Relaxed structures from a DFT study of an adlayer of atomic Si on Ni/Si-terminated NiSi(010) (axes b < a < c)

They can include metastable forms and reference structures, such as a clean host or a free molecule. Learned potentials proposed many of the starting structures, and made any amorphous part.

A slab (Ni40Si52), relaxed in rev-vdW-DF2 with the first 32 atoms held:
92
Lattice="11.2008 0 0 -5.6004 10.3126 0 0 0 22.5" pbc="T T F"
Ni 1.742 0.04 6
Ni 7.342 0.04 6
Si -0.473 0.931 6
Si 5.128 0.931 6
Ni 1.058 2.618 6
Ni 6.659 2.618 6
Si 3.273 3.509 6
Si 8.873 3.509 6
Ni 1.742 5.196 6
Ni 7.343 5.196 6
Si -0.473 6.087 6
Si 5.128 6.087 6
Ni 1.058 7.774 6
Ni 6.659 7.774 6
Si -2.328 8.666 6
Si 3.273 8.666 6
Si 2.328 1.647 7.682
Si 7.928 1.647 7.682
Ni -1.058 2.538 7.682
Ni 4.542 2.538 7.682
Si 0.473 4.225 7.682
Si 6.073 4.225 7.682
Ni -1.742 5.117 7.682
Ni 3.858 5.117 7.682
Si -3.273 6.803 7.682
Si 2.328 6.803 7.682
Ni -1.058 7.695 7.682
Ni 4.542 7.695 7.682
Si 0.473 9.382 7.682
Si 6.073 9.382 7.682
Ni -1.742 10.273 7.682
Ni 3.858 10.273 7.682
Si 5.165 0.951 9.321
Si 3.26 3.509 9.322
Si -0.454 6.047 9.336
Si 5.131 6.084 9.332
Ni 1.046 7.77 9.35
Si -2.357 8.661 9.321
Si 3.225 8.678 9.305
Ni 1.729 0.066 9.395
Ni 7.343 0.069 9.371
Si -0.501 0.991 9.368
Ni 1.065 2.642 9.386
Ni 6.686 2.656 9.405
Si 8.913 3.531 9.396
Ni 1.751 5.2 9.36
Ni 7.351 5.199 9.352
Ni 6.656 7.769 9.386
Ni -1.031 7.634 10.942
Si 5.936 9.403 10.939
Ni 4.544 2.562 10.984
Ni 3.824 5.109 10.998
Si -3.213 6.715 11.045
Ni 4.469 7.702 10.958
Si 0.443 9.36 11.004
Ni -1.739 10.277 10.964
Ni 3.805 10.276 11.032
Si 2.376 1.708 11.068
Si 7.961 1.674 11.079
Si 0.604 4.199 11.109
Si 6.047 4.293 11.06
Ni -1.657 5.1 11.098
Si 2.264 6.78 11.062
Ni -1.014 2.592 11.158
Ni 6.642 7.808 12.44
Si -2.366 8.695 12.548
Ni -3.913 10.308 12.473
Si 5.126 0.972 12.627
Ni 6.653 2.682 12.591
Si 5.006 6.216 12.631
Ni 7.249 0.029 12.679
Si -0.413 0.936 12.71
Ni 1.065 7.835 12.692
Si 3.241 8.596 12.696
Si 3.303 3.568 12.767
Si 8.703 3.616 12.777
Ni 1.77 5.259 12.804
Ni 7.14 5.29 12.842
Si -0.421 6.101 12.792
Ni 1.223 2.516 12.9
Si -0.368 3.824 13.766
Si 8.986 0.345 14.128
Si 5.124 3.151 14.236
Si 3.256 6.394 14.428
Si -1.225 7.682 14.371
Si 0.281 9.574 14.412
Si -3.659 6.878 14.502
Si -4.707 9.047 14.482
Si 1.957 0.941 14.554
Si 4.333 1.02 14.965
Si 5.495 5.417 14.953
Si 4.188 8.617 14.979

A slab (Ni40Si52), relaxed in rev-vdW-DF2 with the first 32 atoms held:
92
Lattice="11.2008 0 0 -5.6004 10.3126 0 0 0 22.5" pbc="T T F"
Ni 1.742 0.04 6
Ni 7.342 0.04 6
Si -0.473 0.931 6
Si 5.128 0.931 6
Ni 1.058 2.618 6
Ni 6.659 2.618 6
Si 3.273 3.509 6
Si 8.873 3.509 6
Ni 1.742 5.196 6
Ni 7.343 5.196 6
Si -0.473 6.087 6
Si 5.128 6.087 6
Ni 1.058 7.774 6
Ni 6.659 7.774 6
Si -2.328 8.666 6
Si 3.273 8.666 6
Si 2.328 1.647 7.682
Si 7.928 1.647 7.682
Ni -1.058 2.538 7.682
Ni 4.542 2.538 7.682
Si 0.473 4.225 7.682
Si 6.073 4.225 7.682
Ni -1.742 5.117 7.682
Ni 3.858 5.117 7.682
Si -3.273 6.803 7.682
Si 2.328 6.803 7.682
Ni -1.058 7.695 7.682
Ni 4.542 7.695 7.682
Si 0.473 9.382 7.682
Si 6.073 9.382 7.682
Ni -1.742 10.273 7.682
Ni 3.858 10.273 7.682
Si -0.425 0.923 9.303
Si 3.25 3.533 9.329
Si 8.864 3.537 9.323
Si 5.161 6.079 9.325
Si -2.354 8.657 9.326
Si 3.259 8.663 9.319
Ni 1.749 0.042 9.357
Ni 7.328 0.026 9.403
Si 5.113 0.93 9.362
Ni 1.062 2.649 9.354
Ni 6.659 2.635 9.384
Ni 1.735 5.231 9.376
Ni 7.337 5.225 9.397
Si -0.482 6.094 9.354
Ni 1.039 7.786 9.36
Ni 6.674 7.778 9.4
Si 8.053 1.639 10.927
Si 2.307 1.641 11.028
Ni -1.001 2.541 10.953
Ni 4.525 2.551 10.974
Ni -1.78 5.134 11.026
Ni 3.9 5.144 11.01
Ni -1.141 7.671 11.02
Ni 4.557 7.673 10.961
Si 0.348 9.367 11.012
Ni -1.813 10.244 11.04
Ni 3.934 10.24 10.981
Si 6.089 4.227 11.099
Si 0.481 4.253 11.06
Si 2.329 6.862 11.055
Si 6.101 9.381 11.061
Si -3.347 6.798 11.204
Ni 7.394 0.037 12.429
Ni 6.67 2.463 12.492
Si 8.806 3.393 12.587
Si 3.227 3.595 12.621
Ni 1.753 5.329 12.619
Si -0.38 6.075 12.648
Si 3.218 8.683 12.602
Si -0.496 0.946 12.682
Ni 1.091 2.655 12.691
Si 5.256 6.027 12.719
Ni 0.991 7.9 12.71
Si -2.435 8.676 12.747
Ni 1.673 0.092 12.822
Ni 6.55 7.885 12.79
Si 4.725 1.15 12.852
Ni 7.348 5.092 12.91
Si 0.315 9.831 14.116
Si 2.755 1.769 14.203
Si -0.597 3.182 14.203
Si 3.345 5.725 14.239
Si -1.912 5.279 14.341
Si 4.592 7.856 14.31
Si -0.927 7.803 14.376
Si 7.405 1.32 14.512
Si 6.476 3.564 14.527
Si -5.168 9.785 14.707
Si 9.759 1.085 14.912
Si 4.131 3.612 14.956

A slab (Ni40Si52), relaxed in rev-vdW-DF2 with the first 32 atoms held:
92
Lattice="11.2008 0 0 -5.6004 10.3126 0 0 0 22.5" pbc="T T F"
Ni 1.742 0.04 6
Ni 7.342 0.04 6
Si -0.473 0.931 6
Si 5.128 0.931 6
Ni 1.058 2.618 6
Ni 6.659 2.618 6
Si 3.273 3.509 6
Si 8.873 3.509 6
Ni 1.742 5.196 6
Ni 7.343 5.196 6
Si -0.473 6.087 6
Si 5.128 6.087 6
Ni 1.058 7.774 6
Ni 6.659 7.774 6
Si -2.328 8.666 6
Si 3.273 8.666 6
Si 2.328 1.647 7.682
Si 7.928 1.647 7.682
Ni -1.058 2.538 7.682
Ni 4.542 2.538 7.682
Si 0.473 4.225 7.682
Si 6.073 4.225 7.682
Ni -1.742 5.117 7.682
Ni 3.858 5.117 7.682
Si -3.273 6.803 7.682
Si 2.328 6.803 7.682
Ni -1.058 7.695 7.682
Ni 4.542 7.695 7.682
Si 0.473 9.382 7.682
Si 6.073 9.382 7.682
Ni -1.742 10.273 7.682
Ni 3.858 10.273 7.682
Si -0.47 0.922 9.335
Si 5.147 0.934 9.329
Si 3.259 3.512 9.338
Si 8.829 3.482 9.31
Si -0.471 6.1 9.326
Si 5.158 6.096 9.328
Si -2.343 8.678 9.339
Si 3.262 8.686 9.326
Ni 1.746 0.066 9.387
Ni 7.341 0.063 9.381
Ni 1.054 2.606 9.353
Ni 6.657 2.63 9.396
Ni 1.738 5.206 9.421
Ni 7.341 5.209 9.372
Ni 1.063 7.802 9.354
Ni 6.668 7.8 9.383
Ni -1.126 2.477 10.996
Ni 4.543 2.546 10.977
Si 0.367 4.135 10.956
Ni -1.797 5.054 10.96
Ni 3.897 5.14 11.02
Si 2.372 6.864 11.013
Ni -1.033 7.727 10.973
Ni 4.548 7.713 10.983
Ni -1.7 10.283 11.009
Ni 3.843 10.274 11.017
Si 7.865 1.61 11.145
Si 2.321 1.666 11.107
Si 6.094 4.247 11.077
Si -3.264 6.782 11.073
Si -5.097 9.407 11.076
Si 0.534 9.382 11.098
Ni 1.692 5.21 12.422
Si -0.457 6.045 12.5
Si -0.346 0.851 12.643
Si 5.237 0.892 12.644
Si 3.153 3.567 12.598
Ni 6.658 7.84 12.623
Si -2.438 8.655 12.627
Ni 1.828 0.137 12.735
Ni 6.581 2.717 12.731
Si 8.781 3.414 12.713
Si 5.209 6.098 12.688
Si 3.196 8.606 12.659
Ni 0.96 2.708 12.755
Ni 7.427 5.219 12.828
Ni 1.07 7.747 12.775
Ni 7.36 0.024 12.888
Si 4.585 2.731 14.199
Si -0.919 7.796 14.19
Si 5.033 8.322 14.181
Si 0.404 4.511 14.322
Si 9.294 0.13 14.389
Si 3.558 0.507 14.389
Si -0.963 2.519 14.391
Si -1.86 5.566 14.454
Si 1.961 6.334 14.464
Si 6.083 4.551 14.616
Si 0.237 9.825 14.709
Si 4.291 6.186 14.972

A slab (Ni40Si56), relaxed in rev-vdW-DF2 with the first 32 atoms held:
96
Lattice="11.2008 0 0 -5.6004 10.3126 0 0 0 22.5" pbc="T T F"
Ni 1.742 0.04 6
Ni 7.342 0.04 6
Si -0.473 0.931 6
Si 5.128 0.931 6
Ni 1.058 2.618 6
Ni 6.659 2.618 6
Si 3.273 3.509 6
Si 8.873 3.509 6
Ni 1.742 5.196 6
Ni 7.343 5.196 6
Si -0.473 6.087 6
Si 5.128 6.087 6
Ni 1.058 7.774 6
Ni 6.659 7.774 6
Si -2.328 8.666 6
Si 3.273 8.666 6
Si 2.328 1.647 7.682
Si 7.928 1.647 7.682
Ni -1.058 2.538 7.682
Ni 4.542 2.538 7.682
Si 0.473 4.225 7.682
Si 6.073 4.225 7.682
Ni -1.742 5.117 7.682
Ni 3.858 5.117 7.682
Si -3.273 6.803 7.682
Si 2.328 6.803 7.682
Ni -1.058 7.695 7.682
Ni 4.542 7.695 7.682
Si 0.473 9.382 7.682
Si 6.073 9.382 7.682
Ni -1.742 10.273 7.682
Ni 3.858 10.273 7.682
Si -0.466 0.901 9.341
Si 5.143 0.962 9.324
Si 3.227 3.512 9.312
Si -0.453 6.079 9.333
Si 5.154 6.09 9.308
Ni 6.674 7.779 9.34
Si -2.36 8.686 9.317
Si 3.229 8.686 9.297
Ni 1.718 0.059 9.428
Ni 7.346 0.068 9.357
Ni 1.046 2.627 9.352
Ni 6.693 2.622 9.416
Si 8.898 3.502 9.367
Ni 1.719 5.204 9.388
Ni 7.358 5.211 9.399
Ni 1.048 7.805 9.393
Ni -1.062 7.72 10.936
Ni 4.512 7.68 10.903
Ni 3.84 0.024 10.968
Ni -0.996 2.444 11.012
Ni 4.501 2.56 10.984
Si 5.976 4.25 10.973
Ni -1.728 5.13 11.022
Ni 3.829 5.134 10.974
Si 2.35 6.809 11.041
Si 0.411 9.484 11.028
Si 8.018 1.544 11.07
Si 2.308 1.764 11.078
Si 0.461 4.174 11.107
Si -3.225 6.888 11.089
Si 6.101 9.211 11.074
Ni 3.903 10.177 11.072
Ni 1.775 0.055 12.471
Ni 6.687 2.632 12.463
Ni 7.293 5.206 12.521
Si 5.204 6.194 12.539
Ni 1.044 7.877 12.482
Si 8.865 3.561 12.58
Si -0.445 6.171 12.639
Si 5.018 1.057 12.706
Si 3.299 3.637 12.712
Ni 1.697 5.246 12.688
Si 3.192 8.656 12.726
Si -2.146 8.823 12.722
Ni 7.163 0.051 12.819
Si 10.705 0.737 12.8
Ni 1.135 2.625 12.88
Ni -4.202 7.777 13.001
Si -0.293 8.554 14.219
Si 9.777 2.291 14.334
Si 4.22 7.267 14.402
Si -4.923 9.591 14.367
Si 7.491 1.651 14.525
Si 6.658 3.951 14.487
Si 1.972 1.23 14.6
Si 7.764 6.111 14.61
Si 4.365 3.674 14.823
Si 0.632 4.822 14.761
Si 2.836 5.488 14.896
Si -1.103 6.42 14.932
Si 4.265 1.329 14.973
Si 6.224 7.651 15.618
Si 0.442 2.696 15.661
Si 0.527 10.308 15.711

A slab (Ni40Si56), relaxed in rev-vdW-DF2 with the first 32 atoms held:
96
Lattice="11.2008 0 0 -5.6004 10.3126 0 0 0 22.5" pbc="T T F"
Ni 1.742 0.04 6
Ni 7.342 0.04 6
Si -0.473 0.931 6
Si 5.128 0.931 6
Ni 1.058 2.618 6
Ni 6.659 2.618 6
Si 3.273 3.509 6
Si 8.873 3.509 6
Ni 1.742 5.196 6
Ni 7.343 5.196 6
Si -0.473 6.087 6
Si 5.128 6.087 6
Ni 1.058 7.774 6
Ni 6.659 7.774 6
Si -2.328 8.666 6
Si 3.273 8.666 6
Si 2.328 1.647 7.682
Si 7.928 1.647 7.682
Ni -1.058 2.538 7.682
Ni 4.542 2.538 7.682
Si 0.473 4.225 7.682
Si 6.073 4.225 7.682
Ni -1.742 5.117 7.682
Ni 3.858 5.117 7.682
Si -3.273 6.803 7.682
Si 2.328 6.803 7.682
Ni -1.058 7.695 7.682
Ni 4.542 7.695 7.682
Si 0.473 9.382 7.682
Si 6.073 9.382 7.682
Ni -1.742 10.273 7.682
Ni 3.858 10.273 7.682
Si -0.458 0.912 9.335
Si 5.137 0.946 9.335
Si 3.242 3.516 9.328
Si -0.467 6.093 9.342
Si 5.127 6.097 9.338
Ni 6.67 7.772 9.345
Si -2.332 8.676 9.341
Si 3.259 8.661 9.329
Ni 1.737 0.046 9.407
Ni 7.349 0.052 9.37
Ni 1.054 2.627 9.353
Ni 6.666 2.637 9.382
Si 8.889 3.532 9.359
Ni 1.718 5.216 9.386
Ni 7.337 5.219 9.416
Ni 1.045 7.799 9.361
Si 8.04 1.647 10.975
Ni -1 2.48 11.008
Ni 4.512 2.523 11.009
Si 0.447 4.185 11.048
Si 5.944 4.253 11.004
Ni 3.797 5.135 10.999
Ni 4.53 7.65 11.017
Ni -1.052 7.708 11.004
Si 6.071 9.26 11.02
Si 0.417 9.44 11.028
Ni 3.895 10.221 11.033
Ni -1.747 10.304 11.017
Si 2.302 1.722 11.069
Ni -1.728 5.152 11.051
Si -3.252 6.871 11.084
Si 2.311 6.869 11.063
Ni 1.745 0.05 12.481
Ni 6.715 2.626 12.495
Ni 7.264 5.189 12.546
Ni 7.347 0.114 12.605
Si 8.863 3.581 12.612
Ni 1.697 5.22 12.605
Si 3.251 3.512 12.663
Si -0.442 6.165 12.708
Ni 1.049 7.923 12.656
Si 3.282 8.682 12.68
Si -2.273 8.775 12.718
Si 10.701 0.728 12.774
Si 5.109 0.995 12.756
Si 5.1 6.165 12.773
Ni 1.067 2.629 12.885
Ni 6.83 7.743 12.896
Si 9.895 2.326 14.33
Si 3.211 5.589 14.388
Si -0.594 8.313 14.35
Si -4.93 9.657 14.395
Si 2.142 1.227 14.522
Si 7.6 1.573 14.486
Si 6.641 3.868 14.508
Si 0.75 4.708 14.591
Si 7.691 6.035 14.65
Si 1.538 9.366 14.682
Si 4.351 3.527 14.792
Si 3.474 7.862 14.904
Si 4.41 1.108 15.111
Si -1.137 6.152 15.051
Si 5.908 7.551 15.175
Si 0.604 2.644 15.662

A slab (Ni40Si56), relaxed in rev-vdW-DF2 with the first 32 atoms held:
96
Lattice="11.2008 0 0 -5.6004 10.3126 0 0 0 22.5" pbc="T T F"
Ni 1.742 0.04 6
Ni 7.342 0.04 6
Si -0.473 0.931 6
Si 5.128 0.931 6
Ni 1.058 2.618 6
Ni 6.659 2.618 6
Si 3.273 3.509 6
Si 8.873 3.509 6
Ni 1.742 5.196 6
Ni 7.343 5.196 6
Si -0.473 6.087 6
Si 5.128 6.087 6
Ni 1.058 7.774 6
Ni 6.659 7.774 6
Si -2.328 8.666 6
Si 3.273 8.666 6
Si 2.328 1.647 7.682
Si 7.928 1.647 7.682
Ni -1.058 2.538 7.682
Ni 4.542 2.538 7.682
Si 0.473 4.225 7.682
Si 6.073 4.225 7.682
Ni -1.742 5.117 7.682
Ni 3.858 5.117 7.682
Si -3.273 6.803 7.682
Si 2.328 6.803 7.682
Ni -1.058 7.695 7.682
Ni 4.542 7.695 7.682
Si 0.473 9.382 7.682
Si 6.073 9.382 7.682
Ni -1.742 10.273 7.682
Ni 3.858 10.273 7.682
Si -0.443 0.931 9.321
Si 5.147 0.933 9.331
Si 3.245 3.478 9.34
Si 8.872 3.527 9.337
Si -0.433 6.097 9.314
Si 5.116 6.121 9.346
Si -2.359 8.678 9.313
Si 3.28 8.665 9.348
Ni 7.353 0.042 9.365
Ni 1.726 0.056 9.364
Ni 1.065 2.62 9.383
Ni 6.654 2.637 9.388
Ni 1.744 5.211 9.389
Ni 7.314 5.209 9.367
Ni 1.087 7.8 9.36
Ni 6.662 7.807 9.407
Ni -1.03 7.708 10.937
Si 8.032 1.653 10.957
Ni -1.019 2.53 11.018
Ni 4.474 2.477 11.05
Si 0.446 4.223 11.022
Si 5.918 4.244 10.981
Ni -1.723 5.116 10.969
Ni 3.781 5.108 10.982
Si -3.2 6.778 11.004
Ni 4.565 7.725 11.047
Ni -1.766 10.264 10.958
Ni 3.908 10.279 10.986
Si 2.264 1.569 11.136
Si 2.354 6.87 11.092
Si -5.09 9.435 11.137
Si 0.505 9.371 11.088
Ni 6.668 2.629 12.451
Ni 7.378 0.186 12.595
Ni 7.212 5.136 12.574
Ni 6.751 7.73 12.582
Si -2.318 8.681 12.603
Si 5.194 0.868 12.656
Si -0.522 0.972 12.712
Si 3.217 3.517 12.678
Si 8.963 3.623 12.735
Ni 1.629 5.204 12.652
Si 5.086 6.144 12.669
Si -0.45 6.375 12.711
Si 3.369 8.835 12.737
Ni 1.068 2.639 12.799
Ni 1.278 7.871 12.818
Ni 1.638 0.048 12.95
Si -0.266 4.252 14.078
Si 3.347 5.584 14.224
Si 7.848 1.918 14.267
Si -1.151 9.712 14.383
Si 6.526 3.923 14.547
Si 7.494 6.303 14.531
Si 2.262 1.906 14.713
Si 6.548 8.543 14.72
Si 4.144 3.498 14.92
Si -1.368 6.158 14.915
Si 0.184 7.918 14.912
Si 9.926 1.146 14.958
Si 2.468 7.621 15.006
Si 4.285 9.105 14.977
Si -3.102 10.1 15.576
Si 0.337 2.758 15.753

A slab (Ni40Si58), relaxed in rev-vdW-DF2 with the first 32 atoms held:
98
Lattice="11.2008 0 0 -5.6004 10.3126 0 0 0 22.5" pbc="T T F"
Ni 1.742 0.04 6
Ni 7.342 0.04 6
Si -0.473 0.931 6
Si 5.128 0.931 6
Ni 1.058 2.618 6
Ni 6.659 2.618 6
Si 3.273 3.509 6
Si 8.873 3.509 6
Ni 1.742 5.196 6
Ni 7.343 5.196 6
Si -0.473 6.087 6
Si 5.128 6.087 6
Ni 1.058 7.774 6
Ni 6.659 7.774 6
Si -2.328 8.666 6
Si 3.273 8.666 6
Si 2.328 1.647 7.682
Si 7.928 1.647 7.682
Ni -1.058 2.538 7.682
Ni 4.542 2.538 7.682
Si 0.473 4.225 7.682
Si 6.073 4.225 7.682
Ni -1.742 5.117 7.682
Ni 3.858 5.117 7.682
Si -3.273 6.803 7.682
Si 2.328 6.803 7.682
Ni -1.058 7.695 7.682
Ni 4.542 7.695 7.682
Si 0.473 9.382 7.682
Si 6.073 9.382 7.682
Ni -1.742 10.273 7.682
Ni 3.858 10.273 7.682
Si -0.427 0.939 9.287
Si 8.832 3.506 9.311
Si -0.446 6.075 9.325
Si 5.135 6.09 9.335
Si -2.338 8.704 9.33
Si 3.236 8.662 9.314
Ni 1.751 0.082 9.381
Ni 7.322 0.056 9.367
Si 5.12 0.947 9.364
Ni 1.088 2.635 9.368
Ni 6.648 2.639 9.416
Si 3.28 3.517 9.353
Ni 1.74 5.2 9.403
Ni 7.33 5.208 9.382
Ni 1.064 7.797 9.377
Ni 6.672 7.778 9.368
Ni -1.06 2.486 10.932
Ni -1.016 7.716 10.93
Ni 3.864 10.261 10.929
Ni -1.752 5.066 10.999
Ni 3.851 5.138 11.028
Si -3.202 6.793 11.032
Ni 4.535 7.695 10.998
Si 6.036 9.374 10.973
Ni 3.841 0.011 11.067
Si 7.941 1.568 11.063
Si 2.325 1.742 11.141
Ni 4.533 2.571 11.06
Si 0.455 4.128 11.059
Si 6.055 4.296 11.102
Si 2.346 6.856 11.069
Si 0.463 9.431 11.105
Ni 6.696 2.625 12.542
Si -0.449 6.115 12.53
Ni 1.65 0.055 12.595
Si -0.476 0.906 12.595
Si 8.877 3.482 12.644
Ni 1.678 5.224 12.593
Ni 6.731 7.806 12.585
Si -2.356 8.712 12.592
Si 3.312 8.827 12.643
Si 5.116 6.164 12.683
Si 4.981 1.072 12.802
Si 3.346 3.647 12.771
Ni 7.357 5.247 12.802
Ni 1.143 7.8 12.821
Ni 7.085 0.025 12.965
Ni 1.18 2.674 12.968
Si -0.772 8.152 14.227
Si 9.817 2.096 14.382
Si 7.536 1.569 14.632
Si 6.753 3.786 14.577
Si 0.644 4.568 14.603
Si 2.045 6.447 14.609
Si -4.598 9.236 14.592
Si 1.877 1.115 14.676
Si 6.794 6.877 14.708
Si -1.309 5.908 14.755
Si 4.326 8.784 14.802
Si 4.47 3.862 14.883
Si 4.386 6.306 14.948
Si 1.98 8.829 14.897
Si 4.091 1.532 15.072
Si 0.202 10.247 15.234
Si 0.428 2.586 15.804
Si 7.969 5.288 15.961

A slab (Ni40Si58), relaxed in rev-vdW-DF2 with the first 32 atoms held:
98
Lattice="11.2008 0 0 -5.6004 10.3126 0 0 0 22.5" pbc="T T F"
Ni 1.742 0.04 6
Ni 7.342 0.04 6
Si -0.473 0.931 6
Si 5.128 0.931 6
Ni 1.058 2.618 6
Ni 6.659 2.618 6
Si 3.273 3.509 6
Si 8.873 3.509 6
Ni 1.742 5.196 6
Ni 7.343 5.196 6
Si -0.473 6.087 6
Si 5.128 6.087 6
Ni 1.058 7.774 6
Ni 6.659 7.774 6
Si -2.328 8.666 6
Si 3.273 8.666 6
Si 2.328 1.647 7.682
Si 7.928 1.647 7.682
Ni -1.058 2.538 7.682
Ni 4.542 2.538 7.682
Si 0.473 4.225 7.682
Si 6.073 4.225 7.682
Ni -1.742 5.117 7.682
Ni 3.858 5.117 7.682
Si -3.273 6.803 7.682
Si 2.328 6.803 7.682
Ni -1.058 7.695 7.682
Ni 4.542 7.695 7.682
Si 0.473 9.382 7.682
Si 6.073 9.382 7.682
Ni -1.742 10.273 7.682
Ni 3.858 10.273 7.682
Si -0.402 0.922 9.267
Si 3.269 3.506 9.344
Si 8.821 3.53 9.298
Si -0.439 6.097 9.322
Si 5.132 6.112 9.331
Si 3.241 8.649 9.313
Si -2.317 8.694 9.349
Ni 7.325 0.048 9.354
Ni 1.759 0.065 9.419
Si 5.114 0.93 9.362
Ni 1.088 2.63 9.387
Ni 6.636 2.623 9.39
Ni 1.739 5.197 9.389
Ni 7.331 5.232 9.42
Ni 1.056 7.809 9.373
Ni 6.685 7.787 9.364
Ni -1.056 2.495 10.881
Ni 3.88 10.25 10.887
Si 7.957 1.57 11.013
Si 5.962 4.238 10.994
Ni -1.716 5.14 10.993
Ni 3.819 5.142 11.006
Si 2.316 6.84 11.041
Ni -1.015 7.721 10.993
Ni 4.548 7.676 11.033
Si 6.103 9.264 11.049
Ni 3.858 -0.001 11.085
Ni 4.51 2.532 11.057
Si 0.46 4.162 11.066
Si -3.225 6.893 11.094
Si 0.491 9.432 11.122
Si 2.32 1.738 11.169
Si -0.387 0.953 12.472
Ni 6.719 2.624 12.516
Si 8.868 3.524 12.512
Ni 7.334 5.185 12.483
Ni 1.681 0.029 12.601
Ni 1.687 5.242 12.62
Si -0.442 6.141 12.644
Si 3.341 8.743 12.614
Si 5.169 6.108 12.653
Si -2.28 8.76 12.7
Si 5.039 1.048 12.794
Si 3.346 3.662 12.758
Ni 1.206 7.84 12.813
Ni 7.245 0.1 12.902
Ni 6.871 7.731 12.989
Ni 1.18 2.678 13.066
Si -0.598 8.281 14.241
Si -1.135 2.446 14.274
Si 4.029 10.225 14.439
Si 6.806 3.904 14.494
Si -4.935 9.415 14.546
Si 7.696 1.717 14.589
Si 7.763 6.05 14.597
Si 2.206 6.512 14.582
Si 1.939 1.092 14.716
Si 0.716 4.71 14.7
Si 4.53 3.793 14.824
Si 4.448 6.137 14.909
Si -1.156 6.139 14.99
Si 2.178 8.822 14.951
Si 4.183 1.475 15.085
Si 6.009 0.012 15.154
Si 6.283 7.416 15.786
Si 0.583 2.686 15.854

A slab (Ni40Si58), relaxed in rev-vdW-DF2 with the first 32 atoms held:
98
Lattice="11.2008 0 0 -5.6004 10.3126 0 0 0 22.5" pbc="T T F"
Ni 1.742 0.04 6
Ni 7.342 0.04 6
Si -0.473 0.931 6
Si 5.128 0.931 6
Ni 1.058 2.618 6
Ni 6.659 2.618 6
Si 3.273 3.509 6
Si 8.873 3.509 6
Ni 1.742 5.196 6
Ni 7.343 5.196 6
Si -0.473 6.087 6
Si 5.128 6.087 6
Ni 1.058 7.774 6
Ni 6.659 7.774 6
Si -2.328 8.666 6
Si 3.273 8.666 6
Si 2.328 1.647 7.682
Si 7.928 1.647 7.682
Ni -1.058 2.538 7.682
Ni 4.542 2.538 7.682
Si 0.473 4.225 7.682
Si 6.073 4.225 7.682
Ni -1.742 5.117 7.682
Ni 3.858 5.117 7.682
Si -3.273 6.803 7.682
Si 2.328 6.803 7.682
Ni -1.058 7.695 7.682
Ni 4.542 7.695 7.682
Si 0.473 9.382 7.682
Si 6.073 9.382 7.682
Ni -1.742 10.273 7.682
Ni 3.858 10.273 7.682
Si -0.425 0.912 9.3
Si 5.122 0.933 9.348
Si 3.272 3.503 9.346
Si 8.814 3.537 9.289
Si -0.451 6.1 9.329
Si 5.133 6.106 9.336
Si 3.263 8.658 9.332
Ni 7.338 0.045 9.362
Ni 1.751 0.058 9.426
Ni 1.089 2.627 9.374
Ni 6.634 2.629 9.367
Ni 1.738 5.194 9.382
Ni 7.328 5.234 9.426
Ni 1.046 7.806 9.351
Ni 6.68 7.784 9.372
Si -2.317 8.684 9.357
Ni -1.058 2.534 10.851
Si 7.977 1.616 10.982
Si 5.977 4.21 11.016
Ni -1.717 5.138 11.009
Ni 3.828 5.131 11.003
Si 2.328 6.836 10.985
Ni -1.029 7.713 11.024
Si 6.067 9.292 11.049
Ni 3.864 10.238 10.967
Ni 3.866 0.001 11.062
Ni 4.532 2.51 11.056
Si 0.488 4.154 11.075
Si -3.242 6.881 11.112
Ni 4.553 7.663 11.05
Si 0.474 9.444 11.081
Si 2.339 1.752 11.159
Si -0.363 1.048 12.465
Si 8.881 3.525 12.53
Ni 7.326 5.169 12.511
Ni 1.677 0.067 12.582
Ni 6.744 2.582 12.571
Ni 1.721 5.269 12.599
Si -0.451 6.074 12.663
Si 5.156 6.082 12.676
Ni 1.098 7.84 12.654
Si 3.313 8.55 12.718
Si -2.352 8.783 12.674
Ni 7.425 0.057 12.78
Si 5.13 0.973 12.776
Si 3.371 3.645 12.754
Ni 6.794 7.753 12.969
Ni 1.222 2.699 13.081
Si -0.764 8.134 14.208
Si 9.466 0.073 14.275
Si -1.098 2.537 14.304
Si 6.828 3.879 14.532
Si -5.037 9.493 14.501
Si 7.763 6.04 14.609
Si 2.253 6.879 14.565
Si 2.067 1.073 14.691
Si 7.507 1.567 14.687
Si 0.877 4.831 14.674
Si 4.524 3.66 14.836
Si 1.287 9.098 14.776
Si 4.397 6.066 14.928
Si 4.405 1.232 15.08
Si -1.155 6.026 15.059
Si 6.222 7.442 15.678
Si 0.742 2.752 15.756
Si 6.254 0.452 16.445
